Relaxed structures: I41md NbAs(101) on Pnma SrCaSn(101)

6 cells of NbAs(101) on 2 of SrCaSn(101), with [010] along [010]; the film is strained by +4.5% and −0.8% in the plane and −1.1% along its normal. The learned potential PET-MAD placed the film on the substrate, for up to three pairs of terminations. DFT then relaxed up to 6 Å on each side of the interface, with the rest of the substrate held and the rest of the film rigid, and the same atoms of each slab alone.

The interface (48 As, 32 Ca, 48 Nb, 32 Sn and 32 Sr atoms), relaxed in r2SCAN+rVV10:
192
Lattice="10.2823 0 0 0 12.7726 0 0 0 50.4" pbc="T T F"
Sr 3.864 11.065 6.935
Sr 9.005 11.065 6.935
Sn 1.286 0.686 7.208
Sn 6.427 0.686 7.208
Sr 1.282 3.962 7.412
Sr 6.424 3.962 7.412
Ca 3.853 7.126 7.742
Ca 8.994 7.126 7.742
Sn 1.283 8.778 8.315
Sn 6.424 8.778 8.315
Ca 3.856 1.506 8.697
Ca 8.997 1.506 8.697
Ca 1.289 11.661 9.729
Ca 6.43 11.661 9.729
Sn 3.854 4.572 9.817
Sn 8.995 4.572 9.817
Ca 1.282 6.378 10.491
Ca 6.423 6.378 10.491
Sr 3.855 9.089 11.034
Sr 8.997 9.089 11.034
Sr 1.284 2.364 11.282
Sr 6.426 2.364 11.282
Sn 3.86 12.498 11.441
Sn 9.001 12.498 11.441
Sr 3.856 5.305 13.329
Sr 8.997 5.305 13.329
Sn 1.285 7.999 13.288
Sn 6.426 7.999 13.288
Sr 1.285 11.452 13.602
Sr 6.426 11.452 13.602
Ca 3.856 1.41 14.085
Ca 8.997 1.41 14.085
Sn 1.285 3.196 14.676
Sn 6.426 3.196 14.676
Ca 3.856 8.819 14.981
Ca 8.997 8.819 14.981
Ca 1.285 6.143 15.972
Ca 6.426 6.143 15.972
Sn 3.856 11.766 16.278
Sn 8.997 11.766 16.278
Ca 1.285 0.779 16.869
Ca 6.426 0.779 16.869
Sr 3.856 3.51 17.351
Sr 8.997 3.51 17.351
Sr 1.285 9.657 17.625
Sr 6.426 9.657 17.625
Sn 3.856 6.963 17.665
Sn 8.997 6.963 17.665
Sn 1.285 2.452 19.619
Sn 6.426 2.452 19.619
Sr 3.856 12.531 19.66
Sr 8.997 12.531 19.66
Sr 1.285 5.905 19.933
Sr 6.426 5.905 19.933
Ca 3.856 8.636 20.416
Ca 8.997 8.636 20.416
Sn 1.285 10.422 21.006
Sn 6.426 10.422 21.006
Ca 3.856 3.272 21.312
Ca 8.997 3.272 21.312
Ca 1.285 0.596 22.303
Ca 6.426 0.596 22.303
Sn 3.856 6.219 22.609
Sn 8.997 6.219 22.609
Ca 1.285 8.005 23.2
Ca 6.426 8.005 23.2
Sr 3.856 10.736 23.682
Sr 8.997 10.736 23.682
Sn 3.856 1.416 23.996
Sn 8.997 1.416 23.996
Sr 1.285 4.11 23.956
Sr 6.426 4.11 23.956
Sr 8.997 7.012 25.947
Sn 1.251 9.637 25.953
Sn 6.463 9.638 25.953
Sr 3.857 7.052 26.091
Sr 1.291 0.432 26.234
Sr 6.423 0.433 26.233
Ca 8.998 3.139 26.703
Ca 3.856 3.237 26.715
Sn 1.268 4.917 27.396
Sn 6.444 4.916 27.396
Ca 8.999 10.709 27.406
Ca 3.857 10.424 27.47
Sn 3.857 0.683 28.619
Sn 9.001 0.792 28.749
Ca 1.013 7.818 28.971
Ca 6.702 7.816 28.975
Ca 1.467 2.472 29.752
Ca 6.245 2.472 29.75
Sr 8.996 4.714 29.87
Sr 3.853 5.485 29.86
Sr 1.457 11.544 30.037
Sr 6.261 11.541 30.032
Sn 3.858 8.877 30.086
Sn 9 9.629 30.275
As 3.85 0.813 31.543
As 8.987 7.191 31.494
As 2.028 7.137 31.611
As 5.669 7.142 31.61
As 0.31 0.819 31.778
As 7.383 0.819 31.781
As 0.462 4.16 32.377
As 7.235 4.161 32.375
As 3.847 4.067 32.473
As 2.133 10.495 32.662
As 5.562 10.496 32.657
As 8.989 10.629 32.689
Nb 0.402 8.608 32.988
Nb 7.295 8.61 32.99
Nb 2.118 2.209 33.088
Nb 5.577 2.21 33.089
Nb 8.989 2.305 33.129
Nb 3.847 8.55 33.055
Nb 8.989 5.651 33.741
Nb 2.167 5.639 33.782
Nb 5.528 5.639 33.781
Nb 3.848 12.044 33.801
Nb 0.475 12.076 33.865
Nb 7.221 12.075 33.866
As 2.124 8.045 34.938
As 5.572 8.045 34.937
As 8.989 8.043 34.932
As 0.425 1.7 34.991
As 3.848 1.675 34.972
As 7.271 1.7 34.991
As 0.419 5.145 35.722
As 7.276 5.145 35.721
As 3.848 5.146 35.764
As 2.15 11.519 35.8
As 5.545 11.519 35.8
As 8.989 11.533 35.781
Nb 2.137 3.187 36.277
Nb 5.559 3.187 36.277
Nb 8.989 3.197 36.275
Nb 0.42 9.547 36.263
Nb 3.848 9.544 36.274
Nb 7.276 9.547 36.263
Nb 0.42 0.229 37.135
Nb 3.847 0.229 37.135
Nb 7.275 0.229 37.135
Nb 2.134 6.615 37.135
Nb 5.561 6.615 37.135
Nb 8.989 6.615 37.135
As 0.421 2.676 38.206
As 3.848 2.676 38.206
As 7.276 2.676 38.206
As 2.135 9.063 38.206
As 5.562 9.063 38.206
As 8.989 9.063 38.206
As 0.42 6.215 39.077
As 3.847 6.215 39.077
As 7.275 6.215 39.077
As 2.134 12.601 39.077
As 5.561 12.601 39.077
As 8.988 12.601 39.077
Nb 2.136 4.239 39.456
Nb 5.564 4.239 39.456
Nb 8.991 4.239 39.456
Nb 0.423 10.626 39.456
Nb 3.85 10.626 39.456
Nb 7.277 10.626 39.456
Nb 0.419 1.256 40.483
Nb 3.846 1.256 40.483
Nb 7.273 1.256 40.483
Nb 2.132 7.642 40.483
Nb 5.56 7.642 40.483
Nb 8.987 7.642 40.483
As 0.421 3.755 41.279
As 3.849 3.755 41.279
As 7.276 3.755 41.279
As 2.135 10.141 41.279
As 5.562 10.141 41.279
As 8.99 10.141 41.279
As 2.132 0.768 42.554
As 5.56 0.768 42.554
As 8.987 0.768 42.554
As 0.419 7.154 42.554
As 3.846 7.154 42.554
As 7.274 7.154 42.554
Nb 2.136 4.981 42.779
Nb 5.564 4.981 42.779
Nb 8.991 4.981 42.779
Nb 0.422 11.367 42.779
Nb 3.85 11.367 42.779
Nb 7.277 11.367 42.779
Nb 0.415 2.703 43.478
Nb 3.843 2.703 43.478
Nb 7.27 2.703 43.478
Nb 2.129 9.089 43.478
Nb 5.556 9.089 43.478
Nb 8.984 9.089 43.478

The strained slab of I41md NbAs(101) alone (48 As and 48 Nb atoms), relaxed in r2SCAN+rVV10:
96
Lattice="10.2823 0 0 0 12.7726 0 0 0 25.6" pbc="T T F"
As 0.42 0.676 6.943
As 3.847 0.676 6.943
As 7.275 0.676 6.943
As 2.134 7.063 6.943
As 5.561 7.063 6.943
As 8.989 7.063 6.943
As 0.42 4.117 7.759
As 3.847 4.117 7.759
As 7.275 4.117 7.759
As 2.134 10.503 7.759
As 5.561 10.503 7.759
As 8.988 10.503 7.759
Nb 2.134 2.176 8.243
Nb 5.561 2.176 8.243
Nb 8.989 2.176 8.243
Nb 0.42 8.563 8.243
Nb 3.847 8.563 8.243
Nb 7.275 8.563 8.243
Nb 2.134 5.615 9.01
Nb 5.561 5.615 9.01
Nb 8.989 5.615 9.01
Nb 0.42 12.001 9.01
Nb 3.847 12.001 9.01
Nb 7.275 12.001 9.01
As 0.42 1.668 10.175
As 3.847 1.668 10.175
As 7.275 1.668 10.175
As 2.134 8.055 10.175
As 5.561 8.055 10.175
As 8.989 8.055 10.175
As 0.42 5.141 11.02
As 3.847 5.141 11.02
As 7.275 5.141 11.02
As 2.134 11.528 11.02
As 5.561 11.528 11.02
As 8.988 11.528 11.02
Nb 2.134 3.168 11.514
Nb 5.561 3.168 11.514
Nb 8.989 3.168 11.514
Nb 0.42 9.554 11.514
Nb 3.848 9.554 11.514
Nb 7.275 9.554 11.514
Nb 0.419 0.227 12.375
Nb 3.847 0.227 12.375
Nb 7.274 0.227 12.375
Nb 2.133 6.613 12.375
Nb 5.561 6.613 12.375
Nb 8.988 6.613 12.375
As 0.42 2.674 13.446
As 3.848 2.674 13.446
As 7.275 2.674 13.446
As 2.134 9.06 13.446
As 5.562 9.06 13.446
As 8.989 9.06 13.446
As 0.419 6.213 14.318
As 3.847 6.213 14.318
As 7.274 6.213 14.318
As 2.133 12.599 14.318
As 5.56 12.599 14.318
As 8.988 12.599 14.318
Nb 2.136 4.237 14.696
Nb 5.563 4.237 14.696
Nb 8.991 4.237 14.696
Nb 0.422 10.623 14.696
Nb 3.85 10.623 14.696
Nb 7.277 10.623 14.696
Nb 0.418 1.253 15.724
Nb 3.845 1.253 15.724
Nb 7.273 1.253 15.724
Nb 2.132 7.64 15.724
Nb 5.559 7.64 15.724
Nb 8.987 7.64 15.724
As 0.421 3.753 16.519
As 3.848 3.753 16.519
As 7.276 3.753 16.519
As 2.134 10.139 16.519
As 5.562 10.139 16.519
As 8.989 10.139 16.519
As 2.132 0.766 17.794
As 5.559 0.766 17.794
As 8.987 0.766 17.794
As 0.418 7.152 17.794
As 3.846 7.152 17.794
As 7.273 7.152 17.794
Nb 2.136 4.979 18.019
Nb 5.563 4.979 18.019
Nb 8.991 4.979 18.019
Nb 0.422 11.365 18.019
Nb 3.849 11.365 18.019
Nb 7.277 11.365 18.019
Nb 0.415 2.7 18.718
Nb 3.842 2.7 18.718
Nb 7.27 2.7 18.718
Nb 2.128 9.087 18.718
Nb 5.556 9.087 18.718
Nb 8.983 9.087 18.718

The interface (48 As, 32 Ca, 48 Nb, 32 Sn and 32 Sr atoms), relaxed in r2SCAN+rVV10:
192
Lattice="10.2823 0 0 0 12.7726 0 0 0 50.4" pbc="T T F"
Sr 3.864 11.065 6.53
Sr 9.005 11.065 6.53
Sn 1.286 0.686 6.803
Sn 6.427 0.686 6.803
Sr 1.282 3.962 7.007
Sr 6.424 3.962 7.007
Ca 3.853 7.126 7.337
Ca 8.994 7.126 7.337
Sn 1.283 8.778 7.91
Sn 6.424 8.778 7.91
Ca 3.856 1.506 8.292
Ca 8.997 1.506 8.292
Ca 1.289 11.661 9.324
Ca 6.43 11.661 9.324
Sn 3.854 4.572 9.412
Sn 8.995 4.572 9.412
Ca 1.282 6.378 10.086
Ca 6.423 6.378 10.086
Sr 3.855 9.089 10.629
Sr 8.997 9.089 10.629
Sr 1.284 2.364 10.877
Sr 6.426 2.364 10.877
Sn 3.86 12.498 11.036
Sn 9.001 12.498 11.036
Sr 3.856 5.305 12.924
Sr 8.997 5.305 12.924
Sn 1.285 7.999 12.883
Sn 6.426 7.999 12.883
Sr 1.285 11.452 13.197
Sr 6.426 11.452 13.197
Ca 3.856 1.41 13.68
Ca 8.997 1.41 13.68
Sn 1.285 3.196 14.271
Sn 6.426 3.196 14.271
Ca 3.856 8.819 14.576
Ca 8.997 8.819 14.576
Ca 1.285 6.143 15.567
Ca 6.426 6.143 15.567
Sn 3.856 11.766 15.873
Sn 8.997 11.766 15.873
Ca 1.285 0.779 16.464
Ca 6.426 0.779 16.464
Sr 3.856 3.51 16.946
Sr 8.997 3.51 16.946
Sr 1.285 9.657 17.22
Sr 6.426 9.657 17.22
Sn 3.856 6.963 17.261
Sn 8.997 6.963 17.261
Sn 1.285 2.452 19.214
Sn 6.426 2.452 19.214
Sr 3.856 12.531 19.255
Sr 8.997 12.531 19.255
Sr 1.285 5.905 19.528
Sr 6.426 5.905 19.528
Ca 3.856 8.636 20.011
Ca 8.997 8.636 20.011
Sn 1.285 10.422 20.602
Sn 6.426 10.422 20.602
Ca 3.856 3.272 20.907
Ca 8.997 3.272 20.907
Ca 1.285 0.596 21.898
Ca 6.426 0.596 21.898
Sn 3.856 6.219 22.204
Sn 8.997 6.219 22.204
Ca 1.285 8.005 22.794
Ca 6.426 8.005 22.794
Sr 3.856 10.736 23.277
Sr 8.997 10.736 23.277
Sn 3.856 1.416 23.591
Sn 8.997 1.416 23.591
Sr 1.285 4.11 23.55
Sr 6.426 4.11 23.55
Sn 6.489 9.615 25.533
Sr 8.976 7.007 25.577
Sn 1.182 9.574 25.647
Sr 1.248 0.349 25.793
Sr 6.417 0.394 25.768
Sr 3.919 7.029 25.779
Ca 9.02 3.141 26.322
Ca 3.827 3.181 26.276
Ca 3.856 10.454 26.932
Sn 1.27 4.94 27.019
Sn 6.445 4.863 27.01
Ca 8.91 10.629 27.198
Sn 3.801 0.608 28.02
Sn 8.985 0.783 28.441
Ca 1.087 7.844 28.687
Ca 6.799 7.584 28.793
Ca 1.426 2.151 29.194
Ca 6.287 2.393 29.164
Sr 3.657 5.151 29.509
Sr 6 11.461 29.531
Sr 9.228 4.691 29.606
Sn 4.043 8.809 29.582
Sr 1.471 11.298 29.706
Sn 8.663 9.96 30.281
As 1.376 6.585 31.399
As 3.129 0.51 31.539
As 10.03 0.538 31.48
As 8.192 6.811 31.467
As 4.85 6.901 31.629
As 6.524 0.624 31.663
Nb 6.534 8.797 32.099
Nb 8.349 2.377 32.223
Nb 10.071 8.571 32.23
Nb 2.945 8.658 32.192
Nb 1.414 2.352 32.327
Nb 4.764 2.432 32.255
Nb 8.249 11.794 32.833
Nb 6.532 5.383 32.916
Nb 3.112 5.418 32.971
Nb 9.924 5.399 32.979
Nb 1.427 11.9 32.998
Nb 4.798 11.886 32.983
As 4.782 9.399 33.931
As 8.26 9.374 33.946
As 6.56 3.009 34.006
As 1.37 9.447 34.028
As 3.118 3.045 34.081
As 9.956 3.035 34.065
As 6.556 12.316 34.832
As 9.932 12.323 34.836
As 1.384 5.956 34.856
As 4.837 5.956 34.855
As 8.218 5.956 34.851
As 3.118 12.345 34.902
Nb 3.1 7.923 35.347
Nb 6.523 7.936 35.334
Nb 1.387 1.517 35.362
Nb 4.841 1.528 35.356
Nb 8.243 1.521 35.36
Nb 9.952 7.915 35.356
Nb 3.107 4.481 36.227
Nb 6.531 4.456 36.208
Nb 9.953 4.476 36.22
Nb 4.83 10.829 36.187
Nb 8.244 10.827 36.181
Nb 1.385 10.854 36.215
As 3.104 2.022 37.277
As 6.531 2.022 37.277
As 9.959 2.022 37.277
As 1.39 8.408 37.277
As 4.817 8.408 37.277
As 8.245 8.408 37.277
As 1.389 4.947 38.139
As 4.817 4.947 38.139
As 8.244 4.947 38.139
As 3.103 11.333 38.139
As 6.531 11.333 38.139
As 9.958 11.333 38.139
Nb 1.39 0.52 38.628
Nb 4.817 0.52 38.628
Nb 8.245 0.52 38.628
Nb 3.103 6.906 38.628
Nb 6.531 6.906 38.628
Nb 9.958 6.906 38.628
Nb 3.102 3.472 39.503
Nb 6.53 3.472 39.503
Nb 9.957 3.472 39.503
Nb 1.389 9.858 39.503
Nb 4.816 9.858 39.503
Nb 8.244 9.858 39.503
As 3.099 1.006 40.507
As 6.527 1.006 40.507
As 9.954 1.006 40.507
As 1.386 7.393 40.507
As 4.813 7.393 40.507
As 8.241 7.393 40.507
As 1.39 3.967 41.488
As 4.817 3.967 41.488
As 8.244 3.967 41.488
As 3.103 10.354 41.488
As 6.531 10.354 41.488
As 9.958 10.354 41.488
Nb 3.099 5.987 41.951
Nb 6.527 5.987 41.951
Nb 9.954 5.987 41.951
Nb 1.385 12.373 41.951
Nb 4.813 12.373 41.951
Nb 8.24 12.373 41.951
Nb 3.104 2.313 42.626
Nb 6.531 2.313 42.626
Nb 9.959 2.313 42.626
Nb 1.39 8.699 42.626
Nb 4.818 8.699 42.626
Nb 8.245 8.699 42.626
As 3.078 0.163 43.898
As 6.505 0.163 43.898
As 9.933 0.163 43.898
As 1.364 6.549 43.898
As 4.792 6.549 43.898
As 8.219 6.549 43.898

The strained slab of I41md NbAs(101) alone (48 As and 48 Nb atoms), relaxed in r2SCAN+rVV10:
96
Lattice="10.2823 0 0 0 12.7726 0 0 0 25.6" pbc="T T F"
As 3.097 0.487 6.677
As 6.525 0.486 6.677
As 9.952 0.487 6.677
As 1.383 6.878 6.679
As 4.811 6.878 6.679
As 8.238 6.878 6.679
Nb 1.384 2.323 7.272
Nb 4.811 2.323 7.272
Nb 8.238 2.323 7.272
Nb 3.097 8.716 7.271
Nb 6.525 8.716 7.271
Nb 9.952 8.716 7.271
Nb 3.097 5.454 8.013
Nb 6.525 5.454 8.013
Nb 9.952 5.454 8.013
Nb 1.384 11.837 8.014
Nb 4.811 11.837 8.014
Nb 8.239 11.837 8.014
As 3.097 2.999 9.057
As 6.525 2.999 9.057
As 9.952 2.999 9.057
As 1.384 9.384 9.059
As 4.811 9.384 9.059
As 8.239 9.384 9.059
As 1.384 5.919 9.932
As 4.811 5.919 9.933
As 8.238 5.919 9.933
As 3.097 12.306 9.933
As 6.525 12.306 9.933
As 9.952 12.306 9.933
Nb 1.384 1.505 10.404
Nb 4.811 1.505 10.404
Nb 8.239 1.505 10.404
Nb 3.097 7.89 10.404
Nb 6.525 7.89 10.404
Nb 9.952 7.89 10.404
Nb 3.097 4.422 11.262
Nb 6.524 4.423 11.262
Nb 9.952 4.422 11.262
Nb 1.383 10.809 11.263
Nb 4.811 10.809 11.263
Nb 8.238 10.809 11.263
As 3.097 1.988 12.334
As 6.525 1.988 12.334
As 9.952 1.988 12.334
As 1.384 8.375 12.334
As 4.811 8.375 12.334
As 8.239 8.375 12.334
As 1.383 4.913 13.195
As 4.811 4.913 13.195
As 8.238 4.913 13.195
As 3.097 11.3 13.195
As 6.524 11.3 13.195
As 9.952 11.3 13.195
Nb 1.383 0.486 13.685
Nb 4.811 0.486 13.685
Nb 8.238 0.486 13.685
Nb 3.097 6.872 13.685
Nb 6.524 6.872 13.685
Nb 9.952 6.872 13.685
Nb 3.096 3.438 14.559
Nb 6.524 3.438 14.559
Nb 9.951 3.438 14.559
Nb 1.382 9.824 14.559
Nb 4.81 9.824 14.559
Nb 8.237 9.824 14.559
As 3.093 0.973 15.563
As 6.52 0.973 15.563
As 9.948 0.973 15.563
As 1.379 7.359 15.563
As 4.807 7.359 15.563
As 8.234 7.359 15.563
As 1.383 3.934 16.544
As 4.811 3.934 16.544
As 8.238 3.934 16.544
As 3.097 10.32 16.544
As 6.524 10.32 16.544
As 9.952 10.32 16.544
Nb 3.093 5.953 17.008
Nb 6.52 5.953 17.008
Nb 9.948 5.953 17.008
Nb 1.379 12.339 17.008
Nb 4.807 12.339 17.008
Nb 8.234 12.339 17.008
Nb 3.098 2.279 17.682
Nb 6.525 2.279 17.682
Nb 9.952 2.279 17.682
Nb 1.384 8.665 17.682
Nb 4.811 8.665 17.682
Nb 8.239 8.665 17.682
As 3.072 0.129 18.955
As 6.499 0.129 18.955
As 9.927 0.129 18.955
As 1.358 6.516 18.955
As 4.785 6.516 18.955
As 8.213 6.516 18.955
